Relaxed structures: R3m Sb2TeSe2(0001) on Pm-3m BaSnO3(100)

6 cells of Sb2TeSe2(0001) on 5 of BaSnO3(100), with [1-210] along [010]; the film is strained by +0.2% and −3.5% in the plane and +2.1% along its normal. The learned potential PET-MAD placed the film on the substrate, for up to three pairs of terminations. DFT then relaxed up to 6 Å on each side of the interface, with the rest of the substrate held and the rest of the film rigid, and the same atoms of each slab alone.

The interface (25 Ba, 75 O, 36 Sb, 36 Se, 25 Sn and 18 Te atoms), relaxed in r2SCAN+rVV10:
215
Lattice="4.1233 0 0 0 20.6164 0 0 0 64" pbc="T T F"
O 2.059 2.06 7.512
O 2.059 6.183 7.512
O 2.059 10.307 7.512
O 2.059 14.43 7.512
O 2.059 18.553 7.512
Ba 0.001 -0.001 7.636
Ba 0.001 4.122 7.636
Ba 0.001 8.245 7.636
Ba 0.001 12.369 7.636
Ba 0.001 16.492 7.636
O 2.062 -0.002 9.572
O 0 2.06 9.572
Sn 2.061 2.059 9.551
O 2.062 4.122 9.572
O 0 6.183 9.572
Sn 2.061 6.183 9.551
O 2.062 8.245 9.572
O 0 10.307 9.572
Sn 2.061 10.306 9.551
O 2.062 12.368 9.572
O 0 14.43 9.572
Sn 2.061 14.429 9.551
O 2.062 16.491 9.572
O 0 18.553 9.572
Sn 2.061 18.552 9.551
O 2.061 2.062 11.622
O 2.061 6.185 11.622
O 2.061 10.309 11.622
O 2.061 14.432 11.622
O 2.061 18.555 11.622
Ba 4.121 4.12 11.65
Ba 4.121 8.244 11.65
Ba 4.121 12.367 11.65
Ba 4.121 16.49 11.65
Ba 4.121 20.614 11.65
O 2.062 0 13.685
O 0 2.062 13.685
Sn 2.062 2.062 13.685
O 2.062 4.123 13.685
O 0 6.185 13.685
Sn 2.062 6.185 13.685
O 2.062 8.246 13.685
O 0 10.308 13.685
Sn 2.062 10.308 13.685
O 2.062 12.37 13.685
O 0 14.431 13.685
Sn 2.062 14.431 13.685
O 2.062 16.493 13.685
O 0 18.555 13.685
Sn 2.062 18.555 13.685
Ba 0 0 15.746
O 2.062 2.062 15.746
Ba 0 4.123 15.746
O 2.062 6.185 15.746
Ba 0 8.246 15.746
O 2.062 10.308 15.746
Ba 0 12.37 15.746
O 2.062 14.431 15.746
Ba 0 16.493 15.746
O 2.062 18.555 15.746
O 2.062 0 17.808
O 0 2.062 17.808
Sn 2.062 2.062 17.808
O 2.062 4.123 17.808
O 0 6.185 17.808
Sn 2.062 6.185 17.808
O 2.062 8.246 17.808
O 0 10.308 17.808
Sn 2.062 10.308 17.808
O 2.062 12.37 17.808
O 0 14.431 17.808
Sn 2.062 14.431 17.808
O 2.062 16.493 17.808
O 0 18.555 17.808
Sn 2.062 18.555 17.808
Ba 0 0 19.87
O 2.062 2.062 19.87
Ba 0 4.123 19.87
O 2.062 6.185 19.87
Ba 0 8.246 19.87
O 2.062 10.308 19.87
Ba 0 12.37 19.87
O 2.062 14.431 19.87
Ba 0 16.493 19.87
O 2.062 18.555 19.87
O 2.061 0.007 21.931
O 0 2.069 21.94
Sn 2.062 2.063 21.933
O 2.061 4.122 21.928
O 0 6.188 21.931
Sn 2.061 6.181 21.922
O 2.061 8.247 21.937
Sn 2.061 10.312 21.922
O 4.123 10.306 21.93
O 2.061 12.372 21.928
O 0 14.425 21.939
Sn 2.061 14.431 21.93
O 2.061 16.486 21.929
Sn 2.061 18.555 21.917
O 4.122 18.554 21.913
Ba 4.122 0.011 24.03
O 2.062 2.082 24.009
Ba 0 4.108 24.041
O 2.061 6.16 23.981
Ba 4.122 8.247 24.01
O 2.061 10.334 23.979
Ba 4.122 12.383 24.038
O 2.062 14.416 24.005
Ba 4.121 16.486 24.026
O 2.058 18.55 23.957
O 2.059 8.247 25.946
O 0.001 2.067 26.029
Sn 2.062 2.061 26.047
Sn 2.061 6.187 25.995
Sn 2.06 10.308 25.992
O 4.122 10.287 26.047
O 0 14.425 26.038
Sn 2.06 14.433 26.038
O 2.059 16.513 26.018
Sn 2.057 18.555 25.968
O 4.118 18.555 25.974
O 2.059 20.595 26.007
O 2.062 4.143 26.083
O 4.122 6.21 26.065
O 2.061 12.354 26.077
Te 2.155 1.384 29.093
Te 0.09 4.816 29.064
Te 2.16 8.26 29.113
Te 0.094 11.684 29.098
Te 2.16 15.067 29.103
Te 0.104 18.552 29.135
Sb 0.099 2.54 30.848
Sb 2.155 5.914 30.91
Sb 0.097 9.363 30.914
Sb 2.153 12.757 30.919
Sb 0.11 16.22 30.878
Sb 2.149 19.643 30.987
Se 2.153 17.355 32.706
Se 0.104 0.15 32.815
Se 2.153 3.596 32.779
Se 0.093 7.026 32.793
Se 2.158 10.474 32.81
Se 0.098 13.914 32.821
Sb 2.16 1.251 34.646
Sb 0.098 4.687 34.646
Sb 2.16 8.123 34.646
Sb 0.098 11.559 34.646
Sb 2.16 14.995 34.646
Sb 0.098 18.431 34.646
Se 0.096 2.388 36.187
Se 2.157 5.824 36.187
Se 0.096 9.26 36.187
Se 2.157 12.696 36.187
Se 0.096 16.132 36.187
Se 2.157 19.568 36.187
Te 0.101 0.174 39.249
Te 2.162 3.61 39.249
Te 0.101 7.046 39.249
Te 2.162 10.482 39.249
Te 0.101 13.918 39.249
Te 2.162 17.354 39.249
Sb 2.162 1.293 41.048
Sb 0.101 4.729 41.048
Sb 2.162 8.165 41.048
Sb 0.101 11.601 41.048
Sb 2.162 15.037 41.048
Sb 0.101 18.473 41.048
Se 0.099 2.424 42.933
Se 2.161 5.86 42.933
Se 0.099 9.296 42.933
Se 2.161 12.732 42.933
Se 0.099 16.168 42.933
Se 2.161 19.604 42.933
Sb 0.098 0.106 44.774
Sb 2.16 3.542 44.774
Sb 0.098 6.978 44.774
Sb 2.16 10.414 44.774
Sb 0.098 13.85 44.774
Sb 2.16 17.286 44.774
Se 2.157 1.242 46.316
Se 0.096 4.678 46.316
Se 2.157 8.114 46.316
Se 0.096 11.55 46.316
Se 2.157 14.986 46.316
Se 0.096 18.422 46.316
Te 0.101 2.465 49.378
Te 2.162 5.901 49.378
Te 0.101 9.337 49.378
Te 2.162 12.773 49.378
Te 0.101 16.209 49.378
Te 2.162 19.645 49.378
Sb 0.101 0.147 51.176
Sb 2.162 3.583 51.176
Sb 0.101 7.019 51.176
Sb 2.162 10.456 51.176
Sb 0.101 13.892 51.176
Sb 2.162 17.328 51.176
Se 2.167 1.252 53.059
Se 0.105 4.688 53.059
Se 2.167 8.124 53.059
Se 0.105 11.56 53.059
Se 2.167 14.996 53.059
Se 0.105 18.432 53.059
Sb 0.1 2.348 54.921
Sb 2.162 5.784 54.921
Sb 0.1 9.22 54.921
Sb 2.162 12.656 54.921
Sb 0.1 16.092 54.921
Sb 2.162 19.528 54.921
Se 0.1 0.044 56.453
Se 2.162 3.48 56.453
Se 0.1 6.916 56.453
Se 2.162 10.352 56.453
Se 0.1 13.788 56.453
Se 2.162 17.224 56.453

The strained slab of R3m Sb2TeSe2(0001) alone (36 Sb, 36 Se and 18 Te atoms), relaxed in r2SCAN+rVV10:
90
Lattice="4.1233 0 0 0 20.6164 0 0 0 40.96" pbc="T T F"
Te 2.146 1.368 6.814
Te 0.085 4.805 6.814
Te 2.146 8.24 6.813
Te 0.085 11.675 6.813
Te 2.146 15.111 6.814
Te 0.085 18.547 6.814
Sb 0.086 2.488 8.612
Sb 2.147 5.924 8.612
Sb 0.086 9.36 8.611
Sb 2.147 12.795 8.612
Sb 0.086 16.231 8.612
Sb 2.147 19.668 8.611
Se 0.084 0.154 10.476
Se 2.145 3.59 10.477
Se 0.084 7.026 10.477
Se 2.145 10.462 10.477
Se 0.084 13.898 10.477
Se 2.146 17.334 10.477
Sb 2.147 1.241 12.339
Sb 0.085 4.677 12.339
Sb 2.147 8.114 12.339
Sb 0.085 11.55 12.339
Sb 2.147 14.986 12.339
Sb 0.085 18.422 12.339
Se 0.082 2.378 13.88
Se 2.144 5.814 13.88
Se 0.082 9.25 13.88
Se 2.144 12.686 13.88
Se 0.082 16.122 13.88
Se 2.144 19.558 13.88
Te 0.087 0.164 16.942
Te 2.149 3.6 16.942
Te 0.087 7.036 16.942
Te 2.149 10.472 16.942
Te 0.087 13.908 16.942
Te 2.149 17.345 16.942
Sb 2.149 1.283 18.741
Sb 0.087 4.719 18.741
Sb 2.149 8.155 18.741
Sb 0.087 11.591 18.741
Sb 2.149 15.027 18.741
Sb 0.087 18.463 18.741
Se 0.086 2.414 20.626
Se 2.147 5.851 20.626
Se 0.086 9.287 20.626
Se 2.147 12.723 20.626
Se 0.086 16.159 20.626
Se 2.147 19.595 20.626
Sb 0.085 0.096 22.468
Sb 2.147 3.532 22.468
Sb 0.085 6.968 22.468
Sb 2.147 10.404 22.468
Sb 0.085 13.84 22.468
Sb 2.147 17.276 22.468
Se 2.144 1.233 24.009
Se 0.082 4.669 24.009
Se 2.144 8.105 24.009
Se 0.082 11.541 24.009
Se 2.144 14.977 24.009
Se 0.082 18.413 24.009
Te 0.087 2.455 27.071
Te 2.149 5.891 27.071
Te 0.087 9.327 27.071
Te 2.149 12.763 27.071
Te 0.087 16.199 27.071
Te 2.149 19.635 27.071
Sb 0.087 0.138 28.87
Sb 2.149 3.574 28.87
Sb 0.087 7.01 28.87
Sb 2.149 10.446 28.87
Sb 0.087 13.882 28.87
Sb 2.149 17.318 28.87
Se 2.153 1.242 30.752
Se 0.092 4.678 30.752
Se 2.153 8.114 30.752
Se 0.092 11.55 30.752
Se 2.153 14.986 30.752
Se 0.092 18.422 30.752
Sb 0.087 2.338 32.614
Sb 2.148 5.774 32.614
Sb 0.087 9.21 32.614
Sb 2.148 12.647 32.614
Sb 0.087 16.083 32.614
Sb 2.148 19.519 32.614
Se 0.087 0.034 34.146
Se 2.149 3.47 34.146
Se 0.087 6.907 34.146
Se 2.149 10.342 34.146
Se 0.087 13.779 34.146
Se 2.149 17.215 34.146

The interface (25 Ba, 75 O, 36 Sb, 36 Se, 25 Sn and 18 Te atoms), relaxed in r2SCAN+rVV10:
215
Lattice="4.1233 0 0 0 20.6164 0 0 0 64" pbc="T T F"
O 2.064 -0.002 7.432
O 4.122 2.059 7.432
O 2.064 4.122 7.432
O 4.122 6.182 7.432
O 2.064 8.245 7.432
O 4.122 10.306 7.432
O 2.064 12.368 7.432
O 4.122 14.429 7.432
O 2.064 16.491 7.432
O 4.122 18.552 7.432
Sn 2.06 2.06 7.451
Sn 2.06 6.184 7.451
Sn 2.06 10.307 7.451
Sn 2.06 14.43 7.451
Sn 2.06 18.553 7.451
Ba 4.122 4.12 9.423
Ba 4.122 8.243 9.423
Ba 4.122 12.366 9.423
Ba 4.122 16.49 9.423
Ba 4.122 20.613 9.423
O 2.062 2.061 9.477
O 2.062 6.184 9.477
O 2.062 10.307 9.477
O 2.062 14.43 9.477
O 2.062 18.554 9.477
O 2.064 -0.002 11.534
O 0.001 2.061 11.533
Sn 2.062 2.06 11.539
O 2.064 4.122 11.534
O 0.001 6.184 11.533
Sn 2.062 6.183 11.539
O 2.064 8.245 11.534
O 0.001 10.308 11.533
Sn 2.062 10.306 11.539
O 2.064 12.368 11.534
O 0.001 14.431 11.533
Sn 2.062 14.43 11.539
O 2.064 16.491 11.534
O 0.001 18.554 11.533
Sn 2.062 18.553 11.539
Ba 0 0 13.593
O 2.062 2.062 13.593
Ba 0 4.123 13.593
O 2.062 6.185 13.593
Ba 0 8.246 13.593
O 2.062 10.308 13.593
Ba 0 12.37 13.593
O 2.062 14.431 13.593
Ba 0 16.493 13.593
O 2.062 18.555 13.593
O 2.062 0 15.655
O 0 2.062 15.655
Sn 2.062 2.062 15.655
O 2.062 4.123 15.655
O 0 6.185 15.655
Sn 2.062 6.185 15.655
O 2.062 8.246 15.655
O 0 10.308 15.655
Sn 2.062 10.308 15.655
O 2.062 12.37 15.655
O 0 14.431 15.655
Sn 2.062 14.431 15.655
O 2.062 16.493 15.655
O 0 18.555 15.655
Sn 2.062 18.555 15.655
Ba 0 0 17.717
O 2.062 2.062 17.717
Ba 0 4.123 17.717
O 2.062 6.185 17.717
Ba 0 8.246 17.717
O 2.062 10.308 17.717
Ba 0 12.37 17.717
O 2.062 14.431 17.717
Ba 0 16.493 17.717
O 2.062 18.555 17.717
O 2.062 0 19.778
O 0 2.062 19.778
Sn 2.062 2.062 19.778
O 2.062 4.123 19.778
O 0 6.185 19.778
Sn 2.062 6.185 19.778
O 2.062 8.246 19.778
O 0 10.308 19.778
Sn 2.062 10.308 19.778
O 2.062 12.37 19.778
O 0 14.431 19.778
Sn 2.062 14.431 19.778
O 2.062 16.493 19.778
O 0 18.555 19.778
Sn 2.062 18.555 19.778
Ba 0 0.001 21.82
O 2.062 2.068 21.839
Ba 4.123 4.121 21.817
O 2.061 6.185 21.839
Ba 4.123 8.249 21.817
O 2.062 10.303 21.839
Ba 0 12.369 21.82
O 2.062 14.427 21.836
Ba 0 16.493 21.815
O 2.062 18.56 21.836
O 2.062 0.005 23.886
O 0 2.069 23.888
Sn 2.062 2.062 23.916
O 2.06 4.128 23.891
Sn 2.059 6.185 23.913
O 4.121 6.185 23.896
O 2.06 8.242 23.892
O 0 10.302 23.888
Sn 2.062 10.309 23.917
O 2.063 12.366 23.887
Sn 2.061 14.425 23.912
O 4.123 14.423 23.878
O 2.06 16.493 23.871
Sn 2.061 18.562 23.911
O 4.123 18.563 23.878
Ba 0.009 0.006 25.847
Ba 4.118 4.117 25.82
Ba 4.119 8.252 25.822
Ba 0.007 12.364 25.846
Ba 4.113 16.493 25.783
O 2.061 14.427 25.948
O 2.061 18.561 25.948
O 2.062 2.067 25.954
O 2.058 6.187 25.966
O 2.063 10.304 25.955
Te 2.258 6.18 29.059
Te 0.214 2.717 29.218
Te 0.212 9.662 29.222
Te 2.252 13.074 29.191
Te 2.252 19.892 29.187
Te 0.216 16.494 29.328
Sb 0.189 7.267 30.943
Sb 0.189 0.421 31.01
Sb 2.281 3.904 30.976
Sb 2.276 10.744 31.016
Sb 0.192 14.141 31.042
Sb 2.276 17.635 31.077
Se 2.265 1.548 32.857
Se 0.203 4.976 32.87
Se 2.27 8.393 32.855
Se 0.203 11.835 32.896
Se 2.264 15.277 32.862
Se 0.206 18.729 32.904
Sb 0.206 2.624 34.737
Sb 2.268 6.06 34.737
Sb 0.206 9.496 34.737
Sb 2.268 12.932 34.737
Sb 0.206 16.368 34.737
Sb 2.268 19.804 34.737
Se 0.204 0.324 36.278
Se 2.266 3.76 36.278
Se 0.204 7.197 36.278
Se 2.266 10.633 36.278
Se 0.204 14.069 36.278
Se 2.266 17.505 36.278
Te 2.27 1.547 39.34
Te 0.209 4.983 39.34
Te 2.27 8.419 39.34
Te 0.209 11.855 39.34
Te 2.27 15.291 39.34
Te 0.209 18.727 39.34
Sb 0.209 2.666 41.139
Sb 2.271 6.102 41.139
Sb 0.209 9.538 41.139
Sb 2.271 12.974 41.139
Sb 0.209 16.41 41.139
Sb 2.271 19.846 41.139
Se 0.207 0.361 43.024
Se 2.269 3.797 43.024
Se 0.207 7.233 43.024
Se 2.269 10.669 43.024
Se 0.207 14.105 43.024
Se 2.269 17.541 43.024
Sb 2.268 1.478 44.866
Sb 0.206 4.915 44.866
Sb 2.268 8.351 44.866
Sb 0.206 11.787 44.866
Sb 2.268 15.223 44.866
Sb 0.206 18.659 44.866
Se 0.204 2.615 46.407
Se 2.266 6.051 46.407
Se 0.204 9.487 46.407
Se 2.266 12.923 46.407
Se 0.204 16.359 46.407
Se 2.266 19.795 46.407
Te 0.209 0.401 49.469
Te 2.27 3.837 49.469
Te 0.209 7.273 49.469
Te 2.27 10.71 49.469
Te 0.209 14.146 49.469
Te 2.27 17.582 49.469
Sb 2.271 1.52 51.268
Sb 0.209 4.956 51.268
Sb 2.271 8.392 51.268
Sb 0.209 11.828 51.268
Sb 2.271 15.264 51.268
Sb 0.209 18.701 51.268
Se 0.213 2.625 53.151
Se 2.275 6.061 53.151
Se 0.213 9.497 53.151
Se 2.275 12.933 53.151
Se 0.213 16.369 53.151
Se 2.275 19.805 53.151
Sb 0.208 0.285 55.012
Sb 2.27 3.721 55.012
Sb 0.208 7.157 55.012
Sb 2.27 10.593 55.012
Sb 0.208 14.029 55.012
Sb 2.27 17.465 55.012
Se 2.27 1.417 56.544
Se 0.208 4.853 56.544
Se 2.27 8.289 56.544
Se 0.208 11.725 56.544
Se 2.27 15.161 56.544
Se 0.208 18.597 56.544
